Relaxed structures: Mg2Cd3S4Te

In Mg2Cd3S4Te, one Cd atom in 15 (next to 4 S) was replaced by Ga, Ag or Au. All runs used one cell of 50 atoms, in which the atoms and the lattice relaxed.

Mg2Cd3S4Te (I-4m2), relaxed in HSE06:
{"group": "I-4m2", "cell": {"a": 4.221, "c": 29.208}, "sites": [["Cd", "2a", 0, 0, 0], ["Cd", "4e", 0, 0, 0.1877], ["Mg", "4e", 0, 0, 0.4064], ["S", "4f", 0, 0.5, 0.1378], ["S", "4f", 0, 0.5, 0.5495], ["Te", "2d", 0, 0.5, 0.75]]}

Ga substituting for Cd (next to 4 S) in Mg2Cd3S4Te (I-4m2), 1 in 15, spin-polarized, relaxed in r2SCAN:
{"group": "I-4", "cell": {"a": 9.444, "c": 29.067}, "sites": [["Cd", "4e", 0, 0, 0.1883], ["Cd", "8g", 0.0972, 0.2996, 0.3131], ["Cd", "8g", 0.0999, 0.3015, 0.687], ["Cd", "8g", 0.1019, 0.2996, 0.4995], ["Ga", "2a", 0, 0, 0], ["Mg", "4e", 0, 0, 0.4067], ["Mg", "8g", 0.0969, 0.2988, 0.093], ["Mg", "8g", 0.1013, 0.2981, 0.9071], ["S", "4f", 0, 0.5, 0.0491], ["S", "4f", 0, 0.5, 0.6355], ["S", "8g", 0.0932, 0.8137, 0.9542], ["S", "8g", 0.0981, 0.7988, 0.5491], ["S", "8g", 0.1003, 0.8004, 0.1376], ["S", "8g", 0.103, 0.799, 0.3639], ["Te", "2c", 0, 0.5, 0.25], ["Te", "8g", 0.1004, 0.7992, 0.7495]]}

Ga substituting for Cd (next to 4 S) in Mg2Cd3S4Te (I-4m2), 1 in 15, spin-polarized, relaxed in PBEsol:
{"group": "I-4", "cell": {"a": 9.388, "c": 28.842}, "sites": [["Cd", "4e", 0, 0, 0.1886], ["Cd", "8g", 0.0976, 0.2996, 0.3127], ["Cd", "8g", 0.0999, 0.3012, 0.6873], ["Cd", "8g", 0.1023, 0.2996, 0.4993], ["Ga", "2a", 0, 0, 0], ["Mg", "4e", 0, 0, 0.4065], ["Mg", "8g", 0.0971, 0.299, 0.0933], ["Mg", "8g", 0.1011, 0.2983, 0.9068], ["S", "4f", 0, 0.5, 0.0488], ["S", "4f", 0, 0.5, 0.6365], ["S", "8g", 0.0936, 0.8131, 0.9543], ["S", "8g", 0.0977, 0.7985, 0.5488], ["S", "8g", 0.1003, 0.8005, 0.1384], ["S", "8g", 0.1026, 0.799, 0.363], ["Te", "2c", 0, 0.5, 0.25], ["Te", "8g", 0.1004, 0.7991, 0.7495]]}

Ga substituting for Cd (next to 4 S) in Mg2Cd3S4Te (I-4m2), 1 in 15, spin-polarized, relaxed in HSE06:
{"group": "I-4", "cell": {"a": 9.447, "c": 29.125}, "sites": [["Cd", "4e", 0, 0, 0.1885], ["Cd", "8g", 0.0975, 0.2995, 0.3128], ["Cd", "8g", 0.1, 0.3014, 0.6871], ["Cd", "8g", 0.1018, 0.2994, 0.4994], ["Ga", "2a", 0, 0, 0], ["Mg", "4e", 0, 0, 0.4065], ["Mg", "8g", 0.0967, 0.299, 0.0933], ["Mg", "8g", 0.1015, 0.2981, 0.9069], ["S", "4f", 0, 0.5, 0.0491], ["S", "4f", 0, 0.5, 0.6358], ["S", "8g", 0.0929, 0.8146, 0.9543], ["S", "8g", 0.098, 0.7988, 0.5493], ["S", "8g", 0.1004, 0.8004, 0.1379], ["S", "8g", 0.1028, 0.7988, 0.3635], ["Te", "2c", 0, 0.5, 0.25], ["Te", "8g", 0.1001, 0.799, 0.7495]]}

Ag substituting for Cd (next to 4 S) in Mg2Cd3S4Te (I-4m2), 1 in 15, spin-polarized, relaxed in r2SCAN:
{"group": "I-4", "cell": {"a": 9.349, "c": 29.626}, "sites": [["Ag", "2a", 0, 0, 0], ["Cd", "4e", 0, 0, 0.1858], ["Cd", "8g", 0.1007, 0.3003, 0.6859], ["Cd", "8g", 0.1008, 0.2997, 0.3135], ["Cd", "8g", 0.1019, 0.3021, 0.5011], ["Mg", "4e", 0, 0, 0.4075], ["Mg", "8g", 0.0985, 0.2987, 0.9082], ["Mg", "8g", 0.1009, 0.2982, 0.0918], ["S", "4f", 0, 0.5, 0.0494], ["S", "4f", 0, 0.5, 0.6379], ["S", "8g", 0.099, 0.7997, 0.3619], ["S", "8g", 0.0999, 0.7995, 0.1379], ["S", "8g", 0.1006, 0.7984, 0.9499], ["S", "8g", 0.1016, 0.8011, 0.5494], ["Te", "2c", 0, 0.5, 0.25], ["Te", "8g", 0.0988, 0.7999, 0.7501]]}

Ag substituting for Cd (next to 4 S) in Mg2Cd3S4Te (I-4m2), 1 in 15, spin-polarized, relaxed in PBEsol (doubtful):
{"group": "I-4", "cell": {"a": 9.278, "c": 29.442}, "sites": [["Ag", "2a", 0, 0, 0], ["Cd", "4e", 0, 0, 0.1862], ["Cd", "8g", 0.1007, 0.2998, 0.3133], ["Cd", "8g", 0.1007, 0.3005, 0.6861], ["Cd", "8g", 0.1016, 0.3021, 0.5012], ["Mg", "4e", 0, 0, 0.4074], ["Mg", "8g", 0.0982, 0.2983, 0.9082], ["Mg", "8g", 0.1008, 0.2977, 0.0917], ["S", "4f", 0, 0.5, 0.049], ["S", "4f", 0, 0.5, 0.6383], ["S", "8g", 0.0993, 0.7995, 0.3615], ["S", "8g", 0.0997, 0.8002, 0.951], ["S", "8g", 0.0999, 0.7996, 0.1385], ["S", "8g", 0.1018, 0.8012, 0.549], ["Te", "2c", 0, 0.5, 0.25], ["Te", "8g", 0.0988, 0.7998, 0.75]]}

Au substituting for Cd (next to 4 S) in Mg2Cd3S4Te (I-4m2), 1 in 15, spin-polarized, relaxed in r2SCAN:
{"group": "I-4", "cell": {"a": 9.417, "c": 29.142}, "sites": [["Au", "2a", 0, 0, 0], ["Cd", "4e", 0, 0, 0.1872], ["Cd", "8g", 0.0971, 0.2997, 0.5001], ["Cd", "8g", 0.0998, 0.3013, 0.6861], ["Cd", "8g", 0.1001, 0.3011, 0.314], ["Mg", "4e", 0, 0, 0.4065], ["Mg", "8g", 0.0983, 0.2973, 0.9087], ["Mg", "8g", 0.0996, 0.2961, 0.0913], ["S", "4f", 0, 0.5, 0.0499], ["S", "4f", 0, 0.5, 0.6363], ["S", "8g", 0.0995, 0.8016, 0.1373], ["S", "8g", 0.1004, 0.7987, 0.9529], ["S", "8g", 0.1012, 0.8018, 0.5498], ["S", "8g", 0.1013, 0.7984, 0.3628], ["Te", "2c", 0, 0.5, 0.25], ["Te", "8g", 0.1006, 0.7993, 0.7496]]}

Au substituting for Cd (next to 4 S) in Mg2Cd3S4Te (I-4m2), 1 in 15, spin-polarized, relaxed in PBEsol:
{"group": "I-4", "cell": {"a": 9.339, "c": 29.019}, "sites": [["Au", "2a", 0, 0, 0], ["Cd", "4e", 0, 0, 0.1873], ["Cd", "8g", 0.0983, 0.3004, 0.5006], ["Cd", "8g", 0.1001, 0.3013, 0.6863], ["Cd", "8g", 0.1001, 0.3006, 0.3135], ["Mg", "4e", 0, 0, 0.4066], ["Mg", "8g", 0.0983, 0.2972, 0.9085], ["Mg", "8g", 0.0997, 0.2962, 0.0915], ["S", "4f", 0, 0.5, 0.0493], ["S", "4f", 0, 0.5, 0.6372], ["S", "8g", 0.0996, 0.801, 0.1382], ["S", "8g", 0.0997, 0.8002, 0.9529], ["S", "8g", 0.101, 0.7985, 0.362], ["S", "8g", 0.1015, 0.8017, 0.5493], ["Te", "2c", 0, 0.5, 0.25], ["Te", "8g", 0.1, 0.7992, 0.7497]]}
